Relaxed structures from a DFT study of the coincidence interface of Rh(111) with Ti-terminated TiN(111)

They can include metastable forms and reference structures, such as a clean host or a free molecule. Learned potentials proposed many of the starting structures, and made any amorphous part.

A slab (N39Rh63Ti52), relaxed in r2SCAN with the first 26 atoms held:
154
Lattice="10.7495 0 0 -5.3747 9.3093 0 0 0 29.1316" pbc="T T F"
N 9.09 0.485 21.91
N 1.235 1.201 21.91
N 4.129 1.917 21.91
N 7.023 2.633 21.91
N -0.833 3.349 21.91
N 2.062 4.065 21.91
N 4.956 4.782 21.91
N -2.9 5.498 21.91
N -0.006 6.214 21.91
N 2.888 6.93 21.91
N 5.782 7.646 21.91
N -2.073 8.362 21.91
N 0.821 9.078 21.91
Ti 10.744 0.008 23.132
Ti 2.888 0.724 23.132
Ti 5.782 1.44 23.132
Ti 8.677 2.156 23.132
Ti 0.821 2.872 23.132
Ti 3.715 3.588 23.132
Ti 6.609 4.304 23.132
Ti -1.246 5.02 23.132
Ti 1.648 5.736 23.132
Ti 4.542 6.452 23.132
Ti -3.313 7.169 23.132
Ti -0.419 7.885 23.132
Ti 2.475 8.601 23.132
Rh -3.313 7.169 7.15
Rh 0.717 0.187 7.157
Rh 3.408 0.19 7.156
Rh 6.086 0.184 7.183
Rh 8.785 0.182 7.183
Rh -0.627 2.511 7.167
Rh 2.063 2.514 7.162
Rh 4.752 2.514 7.167
Rh 7.438 2.521 7.183
Rh -1.968 4.837 7.156
Rh 0.718 4.84 7.162
Rh 3.404 4.842 7.162
Rh 6.093 4.84 7.157
Rh -0.625 7.169 7.157
Rh 2.06 7.171 7.167
Rh 4.744 7.169 7.156
Rh 0.73 1.727 9.309
Rh 3.423 1.739 9.306
Rh 6.1 1.743 9.329
Rh 8.78 1.729 9.329
Rh -0.633 4.05 9.306
Rh 2.062 4.065 9.304
Rh 4.752 4.081 9.309
Rh 7.432 4.069 9.32
Rh -1.981 6.387 9.298
Rh 0.702 6.388 9.309
Rh 3.395 6.407 9.306
Rh 6.093 6.406 9.298
Rh -3.302 8.713 9.298
Rh -0.627 8.714 9.32
Rh 2.054 8.724 9.329
Rh 4.754 8.722 9.32
Rh 2.11 0.965 11.466
Rh 4.761 0.961 11.487
Rh 7.436 0.962 11.501
Rh 10.16 0.969 11.494
Rh 0.736 3.279 11.469
Rh 3.405 3.31 11.469
Rh 6.069 3.318 11.494
Rh 8.773 3.28 11.487
Rh -0.648 5.573 11.466
Rh 2.044 5.607 11.469
Rh 7.409 5.64 11.486
Rh 4.722 5.658 11.466
Rh -1.976 7.91 11.486
Rh 0.705 7.909 11.494
Rh 3.4 7.955 11.487
Rh 6.126 7.956 11.486
Rh 3.476 0.088 13.688
Rh 0.833 0.182 13.69
Rh 2.131 2.504 13.749
Rh -2.09 4.829 13.688
Rh 0.675 4.787 13.749
Rh 3.379 4.906 13.749
Rh 6.039 4.943 13.69
Rh -0.687 7.071 13.69
Rh 4.798 7.279 13.688
Rh 6.121 0.143 13.772
Rh 8.804 0.233 13.772
Rh -0.634 2.5 13.758
Rh 4.764 2.514 13.758
Rh 7.384 2.512 13.772
Rh 2.054 7.182 13.758
Ti -3.313 7.169 15.666
Ti 2.821 0.759 15.85
Ti -1.182 5.061 15.85
Ti 4.546 6.376 15.85
Ti 5.787 1.444 15.874
Ti 8.678 2.15 15.874
Ti 0.808 2.895 15.863
Ti 3.702 3.565 15.863
Ti 6.656 4.261 15.86
Ti 1.675 5.736 15.863
Ti -0.405 7.947 15.86
Ti 2.469 8.603 15.874
Ti 5.308 9.298 15.86
N 4.511 0.279 17.028
N 7.436 0.962 17.04
N -0.418 1.669 17.042
N 5.377 3.116 17.042
N 8.307 3.837 17.028
N 6.226 5.969 16.975
N -1.669 6.72 16.975
N 1.226 7.411 17.042
N 4.116 8.08 17.028
N -3.747 8.817 16.975
N 2.461 2.404 17.064
N 0.423 4.55 17.064
N 3.3 5.242 17.064
Ti 9.086 0.476 18.245
Ti 1.225 1.194 18.224
Ti 4.125 1.927 18.237
Ti 7.032 2.635 18.245
Ti -0.822 3.348 18.237
Ti 2.062 4.065 18.235
Ti 4.966 4.776 18.224
Ti -2.888 5.515 18.191
Ti -0.007 6.226 18.224
Ti 2.881 6.921 18.237
Ti 5.792 7.627 18.191
Ti -2.094 8.364 18.191
Ti 0.815 9.086 18.245
N 2.885 0.718 19.48
N 5.782 1.444 19.489
N 8.68 2.154 19.489
N 0.821 2.865 19.49
N 3.721 3.592 19.49
N 6.619 4.312 19.478
N -1.249 5.026 19.48
N 1.642 5.74 19.49
N 4.549 6.452 19.48
N -3.313 7.169 19.461
N -0.43 7.889 19.478
N 2.472 8.598 19.489
N 5.371 9.305 19.478
Ti 4.538 0.244 20.745
Ti 7.436 0.962 20.749
Ti -0.42 1.678 20.75
Ti 2.473 2.392 20.748
Ti 5.37 3.11 20.75
Ti 8.264 3.831 20.745
Ti 0.407 4.546 20.748
Ti 3.305 5.258 20.748
Ti 6.199 5.974 20.738
Ti -1.66 6.694 20.738
Ti 1.235 7.409 20.75
Ti 4.132 8.121 20.745
Ti -3.729 8.838 20.738

A slab (N39Rh64Ti52), relaxed in r2SCAN with the first 26 atoms held:
155
Lattice="10.7495 0 0 -5.3747 9.3093 0 0 0 29.1316" pbc="T T F"
N 9.088 0.482 21.91
N 1.233 1.198 21.91
N 4.127 1.914 21.91
N 7.021 2.63 21.91
N -0.834 3.346 21.91
N 2.06 4.062 21.91
N 4.954 4.778 21.91
N -2.902 5.495 21.91
N -0.007 6.211 21.91
N 2.887 6.927 21.91
N 5.781 7.643 21.91
N -2.075 8.359 21.91
N 0.819 9.075 21.91
Ti 10.742 0.004 23.132
Ti 2.887 0.721 23.132
Ti 5.781 1.437 23.132
Ti 8.675 2.153 23.132
Ti 0.819 2.869 23.132
Ti 3.713 3.585 23.132
Ti 6.608 4.301 23.132
Ti -1.248 5.017 23.132
Ti 1.646 5.733 23.132
Ti 4.54 6.449 23.132
Ti -3.315 7.165 23.132
Ti -0.421 7.882 23.132
Ti 2.473 8.598 23.132
Rh 1.334 0.777 7.122
Rh 4.024 0.778 7.122
Rh 6.716 0.783 7.121
Rh 9.402 0.78 7.122
Rh -0.006 3.101 7.114
Rh 2.68 3.102 7.121
Rh 5.367 3.108 7.126
Rh 8.056 3.109 7.122
Rh -1.354 5.434 7.106
Rh 1.338 5.433 7.106
Rh 4.022 5.436 7.122
Rh 6.706 5.438 7.121
Rh -2.701 7.764 7.114
Rh -0.007 7.765 7.106
Rh 2.685 7.767 7.114
Rh 5.365 7.766 7.122
Rh -0.015 4.652 9.246
Rh -1.354 6.996 9.246
Rh 1.346 6.984 9.246
Rh 2.681 0.001 9.275
Rh 5.385 0.005 9.258
Rh 8.072 0.01 9.272
Rh 10.742 0.004 9.288
Rh -1.349 2.334 9.275
Rh 1.332 2.314 9.272
Rh 4.027 2.321 9.27
Rh 6.719 2.34 9.27
Rh 2.671 4.643 9.258
Rh 5.356 4.662 9.27
Rh 8.045 4.674 9.258
Rh 4.02 6.987 9.275
Rh 6.698 6.999 9.272
Rh 5.393 1.566 11.436
Rh 1.32 3.848 11.417
Rh -1.39 3.911 11.424
Rh 4.019 3.856 11.436
Rh 6.689 3.901 11.436
Rh -2.717 6.242 11.417
Rh -0.007 6.211 11.382
Rh 2.675 6.164 11.424
Rh 1.375 8.542 11.417
Rh -1.308 8.558 11.424
Rh 2.701 1.55 11.452
Rh -0.024 1.558 11.462
Rh 8.049 1.578 11.452
Rh 5.351 6.195 11.452
Rh 4.03 8.523 11.462
Rh -4.029 8.552 11.462
Rh 1.271 5.374 13.595
Rh -1.372 5.522 13.595
Rh 0.078 7.736 13.595
Rh 4.103 0.77 13.715
Rh 6.783 0.76 13.716
Rh -0.112 3.109 13.705
Rh 2.626 3.056 13.716
Rh 5.367 3.108 13.741
Rh 8.023 3.182 13.715
Rh 3.975 5.371 13.715
Rh 6.693 5.508 13.716
Rh 2.731 7.671 13.705
Rh -2.642 7.852 13.705
Rh 9.399 0.743 13.753
Rh 1.303 0.799 13.753
Rh 5.4 7.782 13.753
Ti 2.852 0.732 15.842
Ti 8.682 2.118 15.842
Ti 0.862 2.865 15.85
Ti -1.235 4.93 15.85
Ti 1.716 5.788 15.85
Ti 4.567 6.474 15.842
Ti -3.34 7.13 15.85
Ti -0.503 7.914 15.85
Ti 2.455 8.637 15.85
Ti 10.742 0.004 15.869
Ti 5.748 1.458 15.853
Ti 3.748 3.603 15.853
Ti 6.605 4.262 15.853
N 4.521 0.252 17.035
N 7.421 0.978 17.044
N -0.399 1.681 17.023
N 2.496 2.394 17.044
N 8.264 3.803 17.035
N 0.443 4.552 16.995
N 3.317 5.268 17.035
N 6.185 5.951 17.044
N -1.669 6.65 16.995
N 1.204 7.43 16.995
N 4.111 8.136 17.023
N -3.735 8.815 17.023
N 5.367 3.108 17.063
Ti 9.088 0.493 18.238
Ti 1.242 1.193 18.238
Ti 4.13 1.908 18.227
Ti 7.025 2.636 18.227
Ti -0.819 3.341 18.222
Ti 2.071 4.07 18.221
Ti 4.947 4.778 18.227
Ti -2.901 5.482 18.221
Ti -0.007 6.211 18.198
Ti 2.883 6.943 18.222
Ti 5.771 7.638 18.238
Ti -2.087 8.348 18.222
Ti 0.808 9.081 18.221
N 10.742 0.004 19.483
N 2.887 0.715 19.485
N 5.78 1.436 19.489
N 8.68 2.156 19.485
N 0.825 2.87 19.481
N 3.713 3.586 19.489
N 6.609 4.301 19.489
N -1.243 5.017 19.475
N 1.644 5.737 19.475
N 4.535 6.452 19.485
N -3.317 7.16 19.481
N -0.423 7.878 19.475
N 2.469 8.602 19.481
Ti 4.537 0.242 20.746
Ti 7.432 0.958 20.746
Ti -0.42 1.676 20.747
Ti 2.473 2.394 20.746
Ti 5.367 3.108 20.748
Ti 8.264 3.822 20.746
Ti 0.407 4.542 20.741
Ti 3.3 5.259 20.746
Ti 6.196 5.971 20.746
Ti -1.66 6.686 20.741
Ti 1.23 7.404 20.741
Ti 4.126 8.121 20.747
Ti -3.728 8.835 20.747

A slab (N39Rh64Ti52), relaxed in r2SCAN with the first 26 atoms held:
155
Lattice="10.7495 0 0 -5.3747 9.3093 0 0 0 29.1316" pbc="T T F"
N 9.07 0.447 21.91
N 1.214 1.164 21.91
N 4.108 1.88 21.91
N 7.003 2.596 21.91
N -0.853 3.312 21.91
N 2.041 4.028 21.91
N 4.935 4.744 21.91
N -2.92 5.46 21.91
N -0.026 6.176 21.91
N 2.868 6.892 21.91
N 5.762 7.608 21.91
N -2.093 8.325 21.91
N 0.801 9.041 21.91
Ti 2.868 0.686 23.132
Ti 5.762 1.402 23.132
Ti 8.656 2.118 23.132
Ti 0.801 2.834 23.132
Ti 3.695 3.551 23.132
Ti 6.589 4.267 23.132
Ti -1.266 4.983 23.132
Ti 1.628 5.699 23.132
Ti 4.522 6.415 23.132
Ti -3.333 7.131 23.132
Ti -0.439 7.847 23.132
Ti 2.455 8.563 23.132
Ti 5.349 9.279 23.132
Rh 1.686 0.081 7.124
Rh 4.374 0.087 7.126
Rh 7.063 0.085 7.122
Rh 9.749 0.078 7.116
Rh 0.343 2.41 7.11
Rh 3.027 2.415 7.125
Rh 5.713 2.416 7.118
Rh 8.403 2.411 7.106
Rh -1 4.743 7.105
Rh 1.689 4.744 7.117
Rh 4.368 4.744 7.122
Rh 7.055 4.742 7.111
Rh -2.344 7.067 7.119
Rh 0.347 7.071 7.12
Rh 3.032 7.068 7.121
Rh 5.714 7.066 7.123
Rh 9.74 1.623 9.25
Rh 8.403 3.97 9.243
Rh 1.677 1.623 9.264
Rh 4.364 1.644 9.269
Rh 7.052 1.65 9.257
Rh 0.346 3.958 9.251
Rh 3.02 3.967 9.278
Rh 5.703 3.98 9.264
Rh -0.982 6.293 9.254
Rh 1.699 6.295 9.277
Rh 4.371 6.294 9.288
Rh 7.065 6.291 9.267
Rh -2.338 8.613 9.269
Rh 0.353 8.628 9.271
Rh 3.03 8.617 9.278
Rh 5.714 8.602 9.276
Rh 0.335 0.826 11.428
Rh 3.028 0.847 11.438
Rh 5.693 0.887 11.437
Rh 8.365 0.875 11.428
Rh 1.674 3.142 11.435
Rh -1.01 3.166 11.386
Rh 4.351 3.185 11.445
Rh 7.032 3.225 11.408
Rh -2.301 5.533 11.41
Rh 0.372 5.504 11.421
Rh -3.657 7.842 11.448
Rh -0.974 7.859 11.432
Rh 3.034 5.502 11.465
Rh 5.73 5.537 11.454
Rh 4.366 7.845 11.464
Rh 1.678 7.856 11.46
Rh 0.262 2.336 13.641
Rh 8.35 2.466 13.588
Rh -0.937 4.683 13.584
Rh 1.672 0.035 13.727
Rh 4.385 0.107 13.739
Rh 7.021 0.125 13.72
Rh 9.643 0.079 13.718
Rh 2.979 2.37 13.727
Rh 5.691 2.502 13.701
Rh 1.725 4.666 13.719
Rh 4.409 4.787 13.742
Rh 7.124 4.833 13.672
Rh 0.406 7.011 13.715
Rh -2.243 7.056 13.695
Rh 5.707 7.101 13.745
Rh 3.03 7.042 13.767
Ti 0.871 2.888 15.848
Ti 3.713 3.555 15.838
Ti 6.554 4.215 15.849
Ti -1.329 5.038 15.849
Ti -3.384 7.149 15.84
Ti -0.471 7.868 15.844
Ti 5.383 9.287 15.842
Ti 2.886 0.699 15.857
Ti 5.759 1.349 15.851
Ti 8.7 2.06 15.854
Ti 1.624 5.734 15.859
Ti 4.513 6.411 15.868
Ti 2.473 8.537 15.855
N 7.432 0.915 17.022
N -0.397 1.655 17.014
N 2.467 2.365 17.046
N 5.338 3.043 17.044
N 8.241 3.768 16.984
N 0.362 4.536 16.998
N 3.269 5.225 17.027
N 6.166 5.909 17.017
N -1.704 6.674 17.034
N 1.204 7.392 17.037
N 4.132 8.088 17.026
N -3.736 8.805 17.048
N 4.518 0.209 17.06
Ti 9.088 0.444 18.227
Ti 1.222 1.168 18.224
Ti 4.103 1.878 18.228
Ti 7.009 2.583 18.215
Ti -0.848 3.321 18.202
Ti 2.037 4.041 18.226
Ti 4.924 4.734 18.235
Ti -2.934 5.451 18.215
Ti -0.035 6.19 18.224
Ti 2.869 6.899 18.242
Ti 5.768 7.602 18.235
Ti -2.093 8.322 18.225
Ti 0.807 9.048 18.228
N 2.868 0.687 19.49
N 5.766 1.403 19.487
N 8.661 2.12 19.474
N 0.799 2.839 19.479
N 3.691 3.552 19.487
N 6.589 4.262 19.478
N -1.269 4.983 19.474
N 1.624 5.703 19.482
N 4.522 6.413 19.483
N -3.334 7.125 19.484
N -0.44 7.849 19.488
N 2.46 8.567 19.484
N 5.354 9.279 19.484
Ti 4.522 0.208 20.748
Ti 7.418 0.924 20.747
Ti -0.438 1.644 20.742
Ti 2.455 2.36 20.747
Ti 5.352 3.071 20.745
Ti 8.244 3.788 20.741
Ti 0.385 4.507 20.743
Ti 3.281 5.222 20.747
Ti 6.176 5.936 20.746
Ti -1.683 6.652 20.745
Ti 1.213 7.369 20.746
Ti 4.11 8.087 20.747
Ti -3.748 8.804 20.747

A slab (N39Rh64Ti52), relaxed in r2SCAN with the first 26 atoms held:
155
Lattice="10.7495 0 0 -5.3747 9.3093 0 0 0 29.1316" pbc="T T F"
N 9.096 0.477 21.91
N 1.24 1.194 21.91
N 4.134 1.91 21.91
N 7.028 2.626 21.91
N -0.827 3.342 21.91
N 2.067 4.058 21.91
N 4.961 4.774 21.91
N -2.894 5.49 21.91
N 0 6.206 21.91
N 2.894 6.922 21.91
N 5.788 7.638 21.91
N -2.067 8.354 21.91
N 0.827 9.071 21.91
Ti 0 0 23.132
Ti 2.894 0.716 23.132
Ti 5.788 1.432 23.132
Ti 8.682 2.148 23.132
Ti 0.827 2.864 23.132
Ti 3.721 3.581 23.132
Ti 6.615 4.297 23.132
Ti -1.24 5.013 23.132
Ti 1.654 5.729 23.132
Ti 4.548 6.445 23.132
Ti -3.308 7.161 23.132
Ti -0.413 7.877 23.132
Ti 2.481 8.593 23.132
Rh 1.31 1.164 7.124
Rh 3.995 1.165 7.124
Rh 6.689 1.167 7.119
Rh 9.378 1.169 7.124
Rh -0.031 3.491 7.122
Rh 2.655 3.486 7.12
Rh 5.342 3.49 7.128
Rh 8.032 3.496 7.128
Rh -1.38 5.823 7.116
Rh 1.311 5.818 7.108
Rh 3.998 5.818 7.117
Rh 6.682 5.823 7.128
Rh -0.037 8.15 7.11
Rh -2.728 8.152 7.121
Rh 2.657 8.151 7.11
Rh 5.343 8.151 7.123
Rh 1.313 7.374 9.244
Rh -0.026 0.392 9.286
Rh 2.65 0.392 9.285
Rh 5.352 0.391 9.262
Rh 8.05 0.393 9.259
Rh -1.367 2.727 9.277
Rh 1.308 2.709 9.28
Rh 3.998 2.702 9.275
Rh 6.696 2.717 9.269
Rh 2.646 5.027 9.254
Rh 5.334 5.035 9.269
Rh -2.728 5.057 9.268
Rh -0.041 5.052 9.257
Rh -4.076 7.379 9.28
Rh -1.389 7.389 9.258
Rh 3.998 7.365 9.262
Rh 5.38 1.945 11.441
Rh 8.05 1.961 11.437
Rh 3.998 4.234 11.432
Rh -1.405 4.302 11.439
Rh 1.277 4.265 11.427
Rh 6.681 4.268 11.439
Rh -2.747 6.608 11.438
Rh -0.059 6.629 11.399
Rh 2.645 6.554 11.4
Rh 5.326 6.558 11.444
Rh 1.358 8.935 11.408
Rh 4.016 8.9 11.441
Rh -1.356 8.951 11.441
Rh -0.045 1.946 11.466
Rh 2.658 1.944 11.464
Rh -4.061 8.919 11.468
Rh 1.228 5.827 13.589
Rh 2.704 8.055 13.627
Rh 0.032 8.213 13.621
Rh 6.791 1.148 13.689
Rh 9.418 1.097 13.728
Rh 4.02 1.203 13.731
Rh -0.095 3.501 13.725
Rh 2.555 3.482 13.718
Rh 5.358 3.454 13.735
Rh 8.036 3.541 13.735
Rh 3.926 5.731 13.675
Rh 6.64 5.818 13.732
Rh -1.407 5.929 13.678
Rh 5.376 8.105 13.736
Rh -2.679 8.228 13.731
Rh 1.302 1.164 13.775
Ti 5.733 1.46 15.845
Ti 8.663 2.153 15.837
Ti 3.751 3.595 15.838
Ti -1.236 4.94 15.848
Ti 4.602 6.491 15.845
Ti -3.306 7.142 15.839
Ti 2.443 8.663 15.85
Ti 0.002 0.024 15.866
Ti 2.872 0.707 15.864
Ti 0.853 2.846 15.864
Ti 6.621 4.295 15.859
Ti 1.725 5.72 15.851
Ti -0.469 7.832 15.854
N 4.534 0.214 17.016
N 7.416 0.984 17.04
N -0.415 1.689 17.031
N 2.506 2.385 17.03
N 0.446 4.537 17.007
N 3.347 5.265 17.029
N -1.666 6.642 17.034
N 1.235 7.399 16.981
N 4.112 8.146 17.01
N -3.733 8.82 17.029
N 5.378 3.107 17.055
N 8.266 3.814 17.054
N 6.204 5.967 17.051
Ti 9.09 0.497 18.231
Ti 1.243 1.194 18.244
Ti 4.138 1.901 18.231
Ti 7.028 2.629 18.226
Ti -0.817 3.345 18.228
Ti 2.086 4.056 18.226
Ti 4.964 4.777 18.225
Ti -2.897 5.486 18.228
Ti 0.008 6.194 18.209
Ti 2.897 6.939 18.209
Ti 5.782 7.644 18.232
Ti -2.08 8.341 18.231
Ti 0.811 9.067 18.212
N 10.746 0.003 19.483
N 2.894 0.711 19.484
N 5.787 1.428 19.485
N 8.683 2.152 19.488
N 0.833 2.868 19.483
N 3.724 3.579 19.486
N 6.615 4.297 19.491
N -1.235 5.014 19.483
N 1.657 5.731 19.473
N 4.544 6.449 19.482
N -3.311 7.159 19.487
N -0.414 7.872 19.475
N 2.477 8.596 19.476
Ti 4.547 0.237 20.746
Ti 7.438 0.953 20.744
Ti -0.414 1.671 20.747
Ti 2.482 2.388 20.747
Ti 5.374 3.104 20.748
Ti 8.27 3.818 20.748
Ti 0.416 4.535 20.745
Ti 3.309 5.255 20.743
Ti 6.203 5.969 20.748
Ti -1.65 6.681 20.743
Ti 1.24 7.399 20.741
Ti 4.133 8.117 20.745
Ti -3.721 8.831 20.748

A slab (N39Rh65Ti52), relaxed in r2SCAN with the first 26 atoms held:
156
Lattice="10.7495 0 0 -5.3747 9.3093 0 0 0 29.1316" pbc="T T F"
N 9.11 0.518 21.91
N 1.255 1.234 21.91
N 4.149 1.95 21.91
N 7.043 2.667 21.91
N -0.813 3.383 21.91
N 2.081 4.099 21.91
N 4.975 4.815 21.91
N -2.88 5.531 21.91
N 0.014 6.247 21.91
N 2.908 6.963 21.91
N 5.802 7.679 21.91
N -2.053 8.395 21.91
N 0.841 9.111 21.91
Ti 0.014 0.041 23.132
Ti 2.908 0.757 23.132
Ti 5.802 1.473 23.132
Ti 8.696 2.189 23.132
Ti 0.841 2.905 23.132
Ti 3.735 3.621 23.132
Ti 6.629 4.337 23.132
Ti -1.226 5.054 23.132
Ti 1.668 5.77 23.132
Ti 4.562 6.486 23.132
Ti -3.293 7.202 23.132
Ti -0.399 7.918 23.132
Ti 2.495 8.634 23.132
Rh -0.098 1.155 6.997
Rh 2.592 1.168 7.024
Rh 5.286 1.172 7.022
Rh 7.965 1.155 7
Rh -1.442 3.477 6.993
Rh 1.256 3.478 7.015
Rh 3.937 3.488 7.044
Rh 6.615 3.481 7.006
Rh -2.788 5.819 6.981
Rh -0.088 5.815 6.987
Rh 2.602 5.817 7.005
Rh 5.265 5.823 7.001
Rh 1.259 8.148 6.998
Rh 3.932 8.149 6.994
Rh -4.134 8.156 6.992
Rh -1.434 8.155 6.993
Rh -0.1 2.688 9.143
Rh -1.441 5.032 9.107
Rh 1.261 5.041 9.136
Rh 6.606 5.051 9.122
Rh -2.787 7.383 9.11
Rh -0.074 7.373 9.122
Rh 5.264 7.382 9.148
Rh 1.242 0.39 9.168
Rh 3.951 0.392 9.161
Rh 6.633 0.388 9.173
Rh 9.302 0.383 9.166
Rh 2.595 2.71 9.197
Rh 5.282 2.717 9.199
Rh 7.957 2.699 9.151
Rh 3.933 5.048 9.185
Rh 2.598 7.371 9.166
Rh -0.059 4.209 11.221
Rh 7.895 4.242 11.228
Rh -1.427 6.616 11.192
Rh 1.288 6.553 11.314
Rh 6.597 6.622 11.251
Rh -0.065 8.924 11.313
Rh -2.775 8.983 11.292
Rh 1.236 1.921 11.365
Rh 3.952 1.941 11.384
Rh 6.614 1.921 11.387
Rh 9.27 1.919 11.351
Rh 2.605 4.248 11.368
Rh 5.26 4.287 11.358
Rh 3.941 6.611 11.365
Rh 2.597 8.903 11.377
Rh 5.268 8.944 11.361
Rh -1.443 4.918 13.173
Rh -2.854 7.446 13.294
Rh -0.037 7.361 13.398
Rh 6.634 5.099 13.54
Rh -0.161 2.674 13.623
Rh 1.214 4.957 13.595
Rh 6.608 0.33 13.726
Rh 1.278 0.407 13.749
Rh 3.973 0.374 13.686
Rh 9.268 0.378 13.719
Rh 2.604 2.682 13.705
Rh 5.254 2.749 13.691
Rh 7.903 2.759 13.701
Rh 3.934 5.015 13.687
Rh 2.614 7.304 13.714
Rh 5.308 7.412 13.679
Rh -1.579 6.39 15.133
Ti -1.045 4.325 15.582
Ti 10.702 0.028 15.841
Ti 5.816 1.51 15.823
Ti 0.962 2.768 15.82
Ti 3.763 3.615 15.842
Ti 6.662 4.287 15.814
Ti 1.66 5.768 15.811
Ti 4.505 6.466 15.81
Ti -3.591 7.346 15.773
Ti -0.27 8.157 15.844
Ti 2.509 8.621 15.841
Ti 2.902 0.802 15.857
Ti 8.705 1.991 15.853
N -0.37 1.666 17.042
N 5.405 3.155 17.038
N 8.307 3.793 17
N 0.452 4.512 16.99
N 3.298 5.276 17.02
N 6.198 5.993 16.973
N 1.243 7.445 17.006
N 4.127 8.128 17.026
N 4.561 0.343 17.07
N 7.442 0.972 17.058
N 2.537 2.424 17.079
N -1.664 6.861 17.118
N -3.719 8.901 17.055
Ti 1.249 1.224 18.246
Ti 4.169 1.98 18.237
Ti 7.057 2.658 18.22
Ti -0.799 3.357 18.229
Ti 2.086 4.083 18.211
Ti 4.973 4.821 18.208
Ti -2.865 5.55 18.171
Ti -0.006 6.243 18.189
Ti 2.887 6.955 18.22
Ti 5.782 7.668 18.234
Ti 9.115 0.498 18.256
Ti -2.065 8.433 18.261
Ti 0.851 9.126 18.255
N 0.013 0.034 19.496
N 2.91 0.77 19.5
N 5.806 1.479 19.501
N 8.699 2.182 19.487
N 0.842 2.906 19.49
N 3.742 3.634 19.49
N 6.643 4.35 19.459
N -1.227 5.048 19.451
N 1.652 5.765 19.468
N 4.558 6.48 19.482
N -3.297 7.198 19.466
N -0.399 7.914 19.476
N 2.495 8.625 19.492
Ti 7.456 0.996 20.749
Ti -0.402 1.713 20.75
Ti 2.494 2.43 20.746
Ti 5.394 3.147 20.746
Ti 8.286 3.863 20.732
Ti 0.429 4.579 20.738
Ti 3.323 5.293 20.741
Ti 6.22 6.004 20.74
Ti -1.639 6.72 20.728
Ti 1.252 7.437 20.744
Ti 4.147 8.152 20.746
Ti 4.562 0.283 20.758
Ti -3.713 8.871 20.753
